Relaxed structures from a DFT study of one Sn atom on free-standing pristine monolayer 1H-MoTe2

They can include metastable forms and reference structures, such as a clean host or a free molecule. Learned potentials proposed many of the starting structures, and made any amorphous part.

A slab (Mo21SnTe42), relaxed in r2SCAN+rVV10:
64
Lattice="15.928 3.0653 0 -10.6187 12.2614 0 0 0 18" pbc="T T F"
Te 1.799 1.051 5.829
Te -3.516 4.109 5.846
Te 3.567 4.107 5.844
Te 7.105 4.104 5.844
Te 14.18 4.117 5.829
Te -1.744 7.17 5.848
Te 1.792 7.165 5.846
Te 8.877 7.167 5.844
Te -7.041 10.232 5.83
Te -3.509 10.234 5.847
Te 3.556 10.225 5.829
Te 7.114 10.226 5.829
Te -1.747 13.3 5.843
Te 1.784 13.297 5.83
Te 5.333 1.038 5.855
Te 0.024 4.101 5.86
Te 10.646 4.104 5.855
Te -5.285 7.173 5.86
Te 5.335 7.171 5.855
Te 0.029 10.235 5.86
Te 5.335 13.3 5.873
Mo 0.025 2.04 7.643
Mo 10.644 2.048 7.642
Mo 3.554 2.067 7.642
Mo 7.11 2.064 7.643
Mo -1.753 5.13 7.648
Mo 1.803 5.127 7.646
Mo 5.336 5.12 7.643
Mo 8.869 5.128 7.643
Mo 12.425 5.133 7.643
Mo -7.07 8.202 7.644
Mo -3.506 8.196 7.648
Mo 0.027 8.182 7.648
Mo 3.553 8.197 7.642
Mo 7.116 8.197 7.642
Mo 10.641 8.185 7.646
Mo -5.283 11.244 7.643
Mo 5.335 11.198 7.627
Mo -8.773 11.286 7.628
Mo -1.749 11.263 7.646
Mo 1.813 11.266 7.643
Mo 3.516 14.351 7.628
Te 5.335 13.299 9.345
Te 1.8 1.04 9.45
Te 5.334 1.039 9.431
Te -3.516 4.105 9.446
Te 0.025 4.097 9.433
Te 3.568 4.104 9.444
Te 7.105 4.104 9.442
Te 10.646 4.103 9.431
Te 14.18 4.104 9.45
Te -5.29 7.174 9.433
Te -1.744 7.169 9.448
Te 1.796 7.167 9.446
Te 5.335 7.171 9.431
Te 8.873 7.167 9.444
Te -3.512 10.237 9.445
Te 0.032 10.238 9.433
Te 7.103 10.231 9.45
Te -1.745 13.303 9.444
Te 1.793 13.304 9.449
Te -7.051 10.239 9.45
Te 3.567 10.231 9.45
Sn 5.34 13.266 12.171

A slab (Mo21SnTe42), relaxed in r2SCAN+rVV10:
64
Lattice="15.928 3.0653 0 -10.6187 12.2614 0 0 0 18" pbc="T T F"
Te 1.772 1.066 5.83
Te -3.542 4.124 5.846
Te 3.54 4.122 5.843
Te 7.078 4.119 5.843
Te 14.153 4.132 5.829
Te -1.771 7.185 5.848
Te 1.765 7.18 5.846
Te 8.85 7.182 5.843
Te -7.067 10.248 5.83
Te -3.536 10.249 5.846
Te 3.53 10.24 5.829
Te 7.087 10.241 5.829
Te -1.774 13.315 5.843
Te 1.756 13.312 5.829
Te 5.307 1.053 5.855
Te -0.003 4.116 5.86
Te 10.619 4.119 5.855
Te -5.312 7.188 5.86
Te 5.308 7.186 5.855
Te 0.002 10.25 5.86
Te 5.308 13.315 5.873
Mo -0.002 2.056 7.643
Mo 3.527 2.083 7.642
Mo 7.083 2.08 7.643
Mo 10.617 2.063 7.641
Mo -1.78 5.145 7.647
Mo 1.776 5.142 7.646
Mo 5.309 5.134 7.643
Mo 8.842 5.144 7.643
Mo 12.398 5.149 7.642
Mo -7.097 8.217 7.643
Mo -3.533 8.212 7.647
Mo 0 8.197 7.647
Mo 3.526 8.212 7.642
Mo 7.09 8.213 7.641
Mo 10.615 8.199 7.646
Mo 5.308 11.214 7.627
Mo -8.8 11.301 7.628
Mo -5.309 11.259 7.643
Mo -1.776 11.278 7.646
Mo 1.786 11.281 7.643
Mo 3.488 14.366 7.627
Te 5.308 13.315 9.345
Te 1.773 1.055 9.45
Te 5.307 1.054 9.431
Te -3.543 4.12 9.445
Te -0.002 4.112 9.432
Te 3.541 4.12 9.444
Te 7.078 4.12 9.442
Te 10.619 4.118 9.43
Te 14.153 4.119 9.45
Te -5.316 7.189 9.432
Te -1.771 7.185 9.447
Te 1.769 7.182 9.445
Te 5.308 7.186 9.43
Te 8.846 7.182 9.443
Te 3.54 10.246 9.45
Te 7.076 10.246 9.449
Te -7.078 10.253 9.45
Te -3.538 10.252 9.446
Te 0.005 10.253 9.432
Te -1.772 13.318 9.443
Te 1.766 13.319 9.449
Sn 5.267 13.322 12.171

A slab (Mo21SnTe42), relaxed in r2SCAN+rVV10:
64
Lattice="15.928 3.0653 0 -10.6187 12.2614 0 0 0 18" pbc="T T F"
Te 1.615 1.282 6.218
Te 3.506 4.258 6.209
Te -6.919 9.958 6.228
Te -3.403 10.135 6.224
Te 7.015 4.046 6.321
Te -0.057 4.166 6.315
Te -5.265 7.04 6.333
Te -1.762 7.146 6.333
Te 1.747 7.222 6.334
Te -5.505 13.18 6.348
Te -1.821 13.256 6.326
Te 10.576 4.043 6.372
Te 14.096 4.009 6.381
Te 8.817 7.124 6.365
Te 12.388 7.083 6.359
Te 5.288 7.181 6.361
Te 7.005 10.204 6.38
Te 0.062 10.263 6.392
Te 3.621 10.312 6.458
Te 1.85 13.313 6.461
Te 5.81 13.566 7.044
Mo -7.588 11.973 7.917
Mo 6.983 1.985 8.094
Mo -0.214 2.164 8.136
Mo 3.391 2.362 8.06
Mo -1.79 5.131 8.145
Mo 5.255 5.101 8.12
Mo 8.775 5.061 8.136
Mo 1.754 5.158 8.118
Mo -3.515 8.164 8.128
Mo -0.024 8.187 8.149
Mo -5.104 10.98 8.069
Mo 8.853 10.994 8.141
Mo -1.792 11.224 8.138
Mo 12.351 5.063 8.179
Mo 10.639 8.103 8.15
Mo 3.502 8.177 8.163
Mo 7.057 8.159 8.172
Mo 1.807 11.268 8.229
Mo -0.081 14.256 8.161
Mo 5.388 11.174 8.341
Mo 3.513 14.387 8.335
Te -5.525 13.175 9.744
Te 1.631 1.099 9.754
Te -7.08 10.064 9.752
Te 6.995 4.014 9.905
Te 10.537 4.049 9.941
Te -0.03 4.167 9.948
Te -5.253 7.065 9.942
Te 5.281 7.125 9.938
Te 8.835 7.088 9.935
Te -1.779 7.151 9.949
Te 1.727 7.17 9.948
Te -1.888 13.261 9.93
Te 3.494 4.197 9.984
Te 12.382 7.125 9.955
Te -3.47 10.15 9.996
Te 3.516 10.147 10.034
Te -0.013 10.228 9.955
Te 1.663 13.307 10.027
Te 14.079 4.155 10.053
Te 7.122 10.104 10.057
Te 4.994 13.101 10.397
Sn -8.802 11.264 11.791

A slab (Mo21SnTe42), relaxed in r2SCAN+rVV10:
64
Lattice="15.928 3.0653 0 -10.6187 12.2614 0 0 0 18" pbc="T T F"
Te 1.776 1.026 5.864
Te -3.542 4.095 5.891
Te -0.002 4.082 5.908
Te 3.539 4.089 5.894
Te 7.078 4.086 5.898
Te 10.616 4.091 5.897
Te 14.153 4.096 5.856
Te 1.765 7.149 5.894
Te -5.315 7.158 5.91
Te -1.771 7.152 5.894
Te 5.305 7.151 5.9
Te 8.848 7.152 5.893
Te -7.072 10.218 5.862
Te -3.536 10.216 5.894
Te 0.005 10.219 5.908
Te 3.535 10.212 5.86
Te 7.08 10.212 5.864
Te -5.308 13.282 5.903
Te -1.775 13.283 5.891
Te 1.76 13.285 5.861
Te 5.31 13.284 5.863
Mo -8.845 11.239 7.643
Mo 5.306 11.237 7.642
Mo 3.536 14.311 7.637
Mo -0.001 2.006 7.681
Mo 3.526 2.041 7.685
Mo 7.085 2.046 7.695
Mo -1.78 5.112 7.693
Mo 1.777 5.111 7.694
Mo 5.308 5.102 7.693
Mo 8.842 5.114 7.693
Mo 12.403 5.109 7.679
Mo -3.532 8.18 7.695
Mo 0 8.165 7.695
Mo 3.53 8.189 7.683
Mo 7.081 8.188 7.683
Mo 10.615 8.167 7.694
Mo -5.319 11.225 7.686
Mo -1.776 11.246 7.693
Mo 1.801 11.258 7.681
Mo 8.816 11.26 7.684
Mo 0.006 14.296 7.68
Te 1.762 0.992 9.483
Te -0.002 4.068 9.473
Te 3.537 4.08 9.49
Te 7.078 4.088 9.493
Te 10.626 4.086 9.475
Te 14.164 4.059 9.481
Te 12.388 7.145 9.488
Te -5.325 7.162 9.475
Te -1.77 7.151 9.495
Te 1.774 7.157 9.49
Te 5.305 7.16 9.477
Te 8.84 7.159 9.489
Te -7.11 10.225 9.488
Te -3.545 10.22 9.491
Te 0.016 10.227 9.475
Te 3.559 10.239 9.484
Te 7.054 10.239 9.483
Te -5.315 13.278 9.479
Te -1.761 13.286 9.49
Te 1.797 13.295 9.478
Sn 5.303 13.285 9.563
Te 5.274 13.29 12.144

A slab (Mo21SnTe42), relaxed in r2SCAN+rVV10:
64
Lattice="15.928 3.0653 0 -10.6187 12.2614 0 0 0 18" pbc="T T F"
Te 4.997 13.032 7.002
Te 1.812 1.323 7.141
Te 3.551 4.321 7.104
Te -3.404 10.118 7.095
Te -0.016 4.123 7.189
Te 7.043 4.1 7.208
Te 10.56 4.076 7.206
Te 14.096 4.061 7.204
Te -5.247 7.101 7.18
Te -1.766 7.101 7.193
Te 12.38 7.11 7.196
Te 1.711 7.171 7.18
Te 5.311 7.213 7.201
Te 8.844 7.165 7.212
Te -6.975 10.116 7.234
Te 3.425 10.13 7.17
Te -0.025 10.202 7.199
Te 7.057 10.235 7.223
Te -1.842 13.265 7.19
Te 1.634 13.26 7.185
Te -5.378 13.244 7.276
Mo 7.058 2.05 9
Mo 10.514 2.022 9
Mo -0.096 2.12 9
Mo 3.519 2.478 9
Mo -1.781 5.078 9
Mo 8.807 5.117 9
Mo 12.345 5.077 9
Mo 1.762 5.169 9
Mo 5.295 5.184 9
Mo 3.469 8.143 9
Mo -3.481 8.153 9
Mo -0.034 8.159 9
Mo 7.073 8.199 9
Mo 10.653 8.151 9
Mo -5.004 10.988 9
Mo 5.144 11.088 9
Mo 8.925 11.099 9
Mo -1.787 11.216 9
Mo 1.718 11.221 9
Sn -9.814 11.446 9
Mo -7.312 12.146 9
Mo 3.355 14.249 9
Te -5.378 13.244 10.724
Te -0.016 4.123 10.811
Te 7.043 4.1 10.792
Te 10.56 4.076 10.794
Te 14.096 4.061 10.796
Te -5.247 7.101 10.82
Te -1.766 7.101 10.807
Te 12.38 7.11 10.804
Te 1.711 7.171 10.82
Te 5.311 7.213 10.799
Te 8.844 7.165 10.788
Te -6.975 10.116 10.766
Te 3.425 10.13 10.83
Te -0.025 10.202 10.801
Te 7.057 10.235 10.777
Te -1.842 13.265 10.81
Te 1.634 13.26 10.815
Te 1.812 1.323 10.859
Te 3.551 4.32 10.896
Te -3.404 10.118 10.905
Te 4.997 13.032 10.998

A slab (Mo21SnTe42), relaxed in r2SCAN+rVV10:
64
Lattice="15.928 3.0653 0 -10.6187 12.2614 0 0 0 18" pbc="T T F"
Te 0 4.284 7.061
Te -6.912 10.119 7.062
Te 1.598 13.187 7.06
Te 1.913 1.117 7.191
Te -3.533 4.123 7.204
Te 3.537 4.148 7.21
Te 7.052 4.087 7.204
Te 10.564 4.057 7.208
Te 14.003 4.166 7.191
Te -5.281 7.124 7.2
Te 8.86 7.131 7.203
Te -1.78 7.184 7.198
Te 1.778 7.194 7.199
Te 5.32 7.175 7.203
Te -3.51 10.21 7.198
Te -0.025 10.195 7.198
Te 3.504 10.209 7.204
Te 7.13 10.188 7.21
Te 5.319 13.111 7.191
Te -5.285 13.258 7.206
Te -1.813 13.271 7.198
Sn -0.001 0.001 8.997
Mo 7.066 2.037 9.001
Mo 3.63 2.107 9.001
Mo -0.007 2.522 9
Mo 5.305 5.145 9.001
Mo 8.818 5.089 9
Mo -1.725 5.157 9.001
Mo 1.72 5.167 9.001
Mo 12.286 5.158 8.999
Mo -7.008 8.187 9.001
Mo -3.537 8.179 9.001
Mo -0.007 8.176 9.001
Mo 3.538 8.189 9.001
Mo 7.11 8.158 9.001
Mo 10.629 8.168 9.001
Mo -8.433 11.007 9
Mo 5.316 11.128 9
Mo -5.293 11.175 9.001
Mo -1.769 11.235 9.001
Mo 1.703 11.256 9
Mo 3.128 14.062 8.998
Mo -0.028 14.236 8.999
Te 1.91 1.117 10.808
Te -3.533 4.121 10.796
Te 3.537 4.148 10.792
Te 7.052 4.087 10.798
Te 10.565 4.057 10.791
Te 14.003 4.164 10.805
Te -5.281 7.124 10.803
Te 8.86 7.131 10.799
Te -1.78 7.184 10.803
Te 1.778 7.194 10.803
Te 5.32 7.175 10.799
Te -3.51 10.21 10.804
Te -0.024 10.196 10.803
Te 3.504 10.21 10.796
Te 7.129 10.188 10.792
Te 5.318 13.113 10.806
Te -5.286 13.258 10.797
Te -1.811 13.272 10.803
Te -0.001 4.283 10.939
Te -6.913 10.119 10.94
Te 1.6 13.188 10.937

A slab (Mo21SnTe42), relaxed in r2SCAN+rVV10:
64
Lattice="15.928 3.0653 0 -10.6187 12.2614 0 0 0 18" pbc="T T F"
Te -0.007 4.069 5.829
Te 3.539 4.069 5.829
Te 10.612 4.056 5.844
Te 14.143 4.053 5.829
Te -5.31 7.119 5.844
Te -1.775 7.127 5.846
Te 5.308 7.125 5.844
Te 8.846 7.122 5.844
Te -7.073 10.178 5.829
Te -0.003 10.187 5.848
Te 3.533 10.183 5.846
Te 5.297 13.243 5.829
Te -5.299 13.25 5.829
Te -1.768 13.252 5.846
Te 1.767 0.991 5.873
Te 7.074 4.056 5.855
Te 1.765 7.119 5.86
Te 12.387 7.121 5.855
Te -3.544 10.19 5.86
Te 7.076 10.189 5.855
Te 1.77 13.253 5.86
Mo -0.054 2.042 7.628
Mo 3.587 2.042 7.628
Mo 7.077 2 7.642
Mo -1.762 5.086 7.642
Mo 1.766 5.059 7.643
Mo 5.295 5.085 7.641
Mo 8.851 5.083 7.643
Mo 12.385 5.066 7.641
Mo -3.546 8.137 7.646
Mo -0.012 8.148 7.648
Mo 3.544 8.145 7.646
Mo 7.077 8.137 7.643
Mo 10.609 8.146 7.643
Mo -8.852 11.151 7.627
Mo -5.329 11.22 7.643
Mo -1.765 11.215 7.648
Mo 1.768 11.2 7.647
Mo 5.294 11.215 7.642
Mo 8.857 11.215 7.641
Mo -0.008 14.281 7.646
Mo 3.554 14.284 7.643
Te 1.767 0.991 9.344
Te -0.007 4.057 9.45
Te 3.541 4.057 9.449
Te 7.075 4.056 9.431
Te 10.614 4.059 9.444
Te 14.152 4.06 9.45
Te -5.314 7.12 9.443
Te -1.775 7.123 9.446
Te 1.766 7.115 9.433
Te 5.309 7.122 9.443
Te 8.846 7.122 9.443
Te 12.387 7.121 9.431
Te -7.084 10.183 9.449
Te -3.549 10.191 9.433
Te -0.003 10.187 9.447
Te 3.537 10.185 9.445
Te 7.076 10.189 9.431
Te -1.771 13.254 9.446
Te 1.773 13.256 9.433
Te 5.308 13.249 9.45
Te -5.31 13.256 9.45
Sn 1.758 0.968 12.171

A slab (Mo21SnTe42), relaxed in r2SCAN+rVV10:
64
Lattice="15.928 3.0653 0 -10.6187 12.2614 0 0 0 18" pbc="T T F"
Sn 1.749 0.942 5.829
Te -0.029 4.047 8.55
Te -5.332 13.247 8.55
Te 3.519 4.048 8.55
Te 7.053 4.047 8.569
Te 10.592 4.049 8.556
Te 14.131 4.05 8.55
Te -5.335 7.11 8.556
Te -1.797 7.114 8.554
Te 1.745 7.105 8.567
Te 5.287 7.113 8.556
Te 8.824 7.112 8.557
Te 12.365 7.111 8.569
Te -7.106 10.174 8.551
Te -3.57 10.182 8.567
Te -0.025 10.178 8.553
Te 3.515 10.175 8.554
Te 7.055 10.179 8.569
Te -1.792 13.245 8.554
Te 1.752 13.246 8.567
Te 5.287 13.239 8.55
Te 1.745 0.981 8.655
Mo -0.075 2.032 10.372
Mo 3.565 2.033 10.372
Mo 7.055 1.99 10.358
Mo 1.744 5.049 10.356
Mo -1.784 5.076 10.357
Mo 5.274 5.076 10.358
Mo 8.829 5.073 10.357
Mo 12.364 5.056 10.358
Mo -3.567 8.127 10.354
Mo -0.033 8.138 10.352
Mo 3.522 8.135 10.354
Mo 7.056 8.128 10.357
Mo 10.588 8.137 10.357
Mo -8.873 11.141 10.373
Mo -5.351 11.21 10.357
Mo -1.787 11.205 10.352
Mo 1.746 11.19 10.352
Mo 5.273 11.205 10.358
Mo 8.836 11.206 10.359
Mo -0.029 14.271 10.354
Mo 3.532 14.274 10.357
Te 1.745 0.982 12.127
Te 7.053 4.046 12.145
Te 1.743 7.11 12.14
Te 12.366 7.112 12.145
Te -3.566 10.181 12.14
Te 7.054 10.18 12.145
Te 1.748 13.243 12.14
Te 10.591 4.047 12.156
Te 14.121 4.043 12.171
Te -0.029 4.06 12.17
Te 3.518 4.06 12.17
Te -5.332 7.11 12.157
Te -1.796 7.117 12.154
Te 5.286 7.115 12.156
Te 8.824 7.112 12.156
Te -7.094 10.169 12.171
Te -0.025 10.178 12.152
Te 3.512 10.174 12.154
Te -5.321 13.24 12.171
Te -1.789 13.242 12.154
Te 5.276 13.233 12.171
